Relaxed structures: Cmcm TiSi2(001) on P21/c HfO2(10-1)

3 cells of TiSi2(001) on 2 of HfO2(10-1), with [3-10] along [111]; the film is strained by −0.7% and −2.1% in the plane and +1.0% along its normal. The learned potential PET-MAD placed the film on the substrate, for up to three pairs of terminations. DFT then relaxed up to 6 Å on each side of the interface, with the rest of the substrate held and the rest of the film rigid, and the same atoms of each slab alone.

The interface (40 Hf, 80 O, 42 Si and 21 Ti atoms), relaxed in r2SCAN+rVV10:
183
Lattice="5.1704 6.7011 0 -5.1704 6.7011 0 0 0 46.08" pbc="T T F"
O -0.41 5.865 7.004
O -0.41 12.566 7.004
Hf -0.172 0.942 7.941
O -1.224 2.889 7.912
Hf -0.172 7.643 7.941
O -1.224 9.59 7.912
O 1.231 2.549 8.125
O 1.231 9.25 8.125
Hf 0.091 4.399 8.32
Hf 0.091 11.1 8.32
O -4.202 6.367 8.963
O 0.968 6.367 8.963
O -1.673 7.423 9.171
O 3.497 7.423 9.171
Hf -2.427 9.388 9.611
Hf 2.743 9.388 9.611
O -1.319 4.677 9.815
O -1.319 11.378 9.815
O 1.332 4.205 10.152
O 1.332 10.906 10.152
Hf -2.792 6.146 10.364
Hf 2.378 6.146 10.364
O -3.457 8.094 10.892
O 1.713 8.094 10.892
O -0.878 2.514 11.085
O -0.878 9.215 11.085
Hf -0.217 4.398 11.729
Hf -0.217 11.099 11.729
O -1.241 6.389 11.881
O 3.93 6.389 11.881
O -3.916 5.922 12.15
O 1.255 5.922 12.15
Hf 0.209 1.22 12.257
Hf 0.209 7.921 12.257
O 0.848 3.136 12.921
O 0.848 9.838 12.921
O -1.737 4.235 13.084
O -1.737 10.936 13.084
Hf -2.371 6.173 13.718
Hf 2.799 6.173 13.718
O -1.334 8.147 13.858
O 3.837 8.147 13.858
O -3.837 7.668 14.121
O 1.334 7.668 14.121
Hf -2.799 9.642 14.261
Hf 2.371 9.642 14.261
O -3.433 4.879 14.895
O 1.737 4.879 14.895
O -0.848 5.977 15.058
O 4.323 5.977 15.058
Hf -0.214 1.214 15.692
Hf -0.214 7.915 15.692
O -1.252 3.188 15.833
O -1.252 9.889 15.833
O 1.252 2.709 16.095
O 1.252 9.41 16.095
Hf 0.214 4.683 16.235
Hf 0.214 11.384 16.235
O -4.323 6.621 16.87
O 0.848 6.621 16.87
O -1.737 7.72 17.032
O 3.433 7.72 17.032
Hf -2.371 9.657 17.667
Hf 2.799 9.657 17.667
O -1.334 4.93 17.807
O -1.334 11.631 17.807
O 1.334 4.452 18.07
O 1.334 11.153 18.07
Hf -2.799 6.426 18.21
Hf 2.371 6.426 18.21
O -3.433 8.363 18.844
O 1.737 8.363 18.844
O -0.848 2.761 19.007
O -0.848 9.462 19.007
Hf -0.214 4.698 19.641
Hf -0.214 11.399 19.641
O -1.252 6.672 19.782
O 3.919 6.673 19.782
O -3.919 6.194 20.044
O 1.252 6.194 20.044
Hf 0.214 1.467 20.184
Hf 0.214 8.168 20.184
O 0.848 3.404 20.819
O 0.848 10.105 20.819
O -1.737 4.503 20.981
O 3.433 4.503 20.981
Hf -2.385 6.432 21.631
Hf 2.798 6.428 21.637
O -1.336 8.43 21.765
O 3.847 8.382 21.766
O -3.842 7.938 22.034
O 1.343 7.947 22.013
Hf 2.369 3.228 22.159
Hf 2.369 9.917 22.154
O -3.474 5.133 22.795
O 1.714 5.129 22.772
O -0.885 6.271 22.975
O 4.235 6.246 23.112
Hf -0.198 1.466 23.598
Hf -0.209 8.209 23.583
O -1.237 3.381 23.698
O -1.23 10.194 23.74
O 1.277 2.982 24.04
O 1.289 9.683 24.033
Hf 0.166 4.947 24.167
Hf 0.24 11.658 24.279
O 0.922 6.874 24.632
O -4.23 6.886 24.726
O -1.58 8.079 25.066
O 3.628 8.04 25.165
O -1.375 5.144 25.515
Hf -2.408 9.996 25.545
Hf -2.366 3.256 25.554
O 3.843 5.077 25.868
Hf 2.388 6.644 25.935
O 1.258 4.742 26.021
Hf -2.715 6.648 26.032
O 1.451 11.413 26.054
O 1.489 8.627 26.634
O -3.396 8.633 26.745
Si 0.57 9.168 28.022
Ti 0.648 4.749 28.128
Si -2.773 9.227 28.234
Si -1.197 2.827 28.269
Ti -3.062 4.75 28.334
Si -4.665 6.704 28.299
Si -1.103 6.911 28.276
Ti -1.142 11.297 28.28
Si 2.28 6.736 28.487
Si 0.595 2.767 29.93
Si -1.169 5.302 30.004
Si 2.226 9.449 29.967
Si 2.293 5.137 30.119
Ti -2.888 7.426 30.145
Ti 4.027 7.464 30.106
Si -1.126 9.445 30.076
Si 0.508 11.96 30.136
Ti 0.553 7.43 30.156
Si -1.168 2.713 31.832
Si -2.886 9.4 31.846
Ti -2.883 4.695 31.891
Ti 0.544 4.696 31.886
Si -4.613 6.848 31.899
Si -1.172 6.828 31.897
Si 2.289 6.817 31.878
Si 0.568 9.416 31.871
Ti -1.168 11.391 31.939
Si 0.557 2.732 33.685
Si -1.167 5.293 33.685
Si 2.28 5.293 33.685
Ti -2.89 7.451 33.685
Ti 0.557 7.451 33.685
Ti 4.004 7.451 33.685
Si -1.166 9.433 33.685
Si 2.28 9.433 33.685
Si 0.557 11.994 33.685
Ti -2.89 4.681 35.438
Ti 0.557 4.681 35.438
Ti -1.166 11.382 35.438
Si -1.167 2.707 35.457
Si -4.614 6.871 35.456
Si -1.167 6.871 35.456
Si 2.28 6.871 35.456
Si -2.89 9.408 35.457
Si 0.557 9.408 35.457
Si -1.166 5.301 37.235
Si 2.281 5.301 37.235
Ti -2.889 7.434 37.245
Ti 0.557 7.434 37.245
Ti 4.004 7.434 37.245
Si 0.558 12.002 37.235
Si 0.559 2.735 37.283
Si -1.164 9.436 37.283
Si 2.283 9.436 37.283
Si -1.167 2.682 39.018
Ti -2.888 4.695 38.963
Ti 0.559 4.695 38.963
Si -2.891 9.383 39.018
Si 0.556 9.383 39.018
Ti -1.165 11.396 38.963
Si -4.613 6.694 39.151
Si -1.166 6.694 39.151
Si 2.28 6.694 39.151

The strained slab of Cmcm TiSi2(001) alone (42 Si and 21 Ti atoms), relaxed in r2SCAN+rVV10:
63
Lattice="5.1704 6.7011 0 -5.1704 6.7011 0 0 0 24" pbc="T T F"
Si -4.664 6.712 6.514
Si -1.217 6.712 6.514
Si 2.231 6.712 6.514
Si -1.217 2.715 6.614
Si -2.94 9.416 6.615
Si 0.507 9.416 6.615
Ti -2.94 4.709 6.687
Ti 0.507 4.709 6.687
Ti -1.216 11.41 6.687
Si 0.507 2.736 8.352
Si -1.216 5.314 8.415
Si 2.231 5.314 8.415
Ti -2.94 7.429 8.407
Ti 0.507 7.429 8.407
Ti 3.954 7.429 8.407
Si -1.216 9.437 8.352
Si 2.23 9.437 8.352
Si 0.507 12.015 8.415
Si -1.217 2.704 10.185
Ti -2.94 4.697 10.212
Ti 0.507 4.697 10.212
Si -4.663 6.866 10.208
Si -1.217 6.866 10.208
Si 2.231 6.866 10.208
Si -2.94 9.405 10.185
Si 0.507 9.405 10.185
Ti -1.216 11.398 10.212
Si 0.507 2.739 12.002
Si -1.217 5.301 12.002
Si 2.231 5.301 12.002
Ti -2.94 7.459 12.003
Ti 0.507 7.459 12.003
Ti 3.954 7.459 12.003
Si -1.216 9.44 12.002
Si 2.231 9.44 12.002
Si 0.507 12.002 12.002
Si -1.217 2.714 13.774
Ti -2.939 4.689 13.755
Ti 0.507 4.689 13.755
Si -4.664 6.878 13.774
Si -1.217 6.878 13.774
Si 2.23 6.878 13.774
Si -2.94 9.415 13.774
Si 0.507 9.415 13.774
Ti -1.216 11.39 13.755
Si 0.51 2.742 15.601
Si -1.216 5.308 15.552
Si 2.231 5.308 15.552
Ti -2.939 7.442 15.563
Ti 0.507 7.442 15.563
Ti 3.955 7.442 15.563
Si -1.214 9.443 15.601
Si 2.233 9.443 15.601
Si 0.508 12.01 15.552
Si -1.217 2.689 17.335
Ti -2.938 4.702 17.281
Ti 0.509 4.702 17.281
Si -2.941 9.39 17.335
Si 0.506 9.39 17.335
Ti -1.215 11.404 17.281
Si -4.663 6.701 17.468
Si -1.216 6.701 17.468
Si 2.231 6.701 17.468
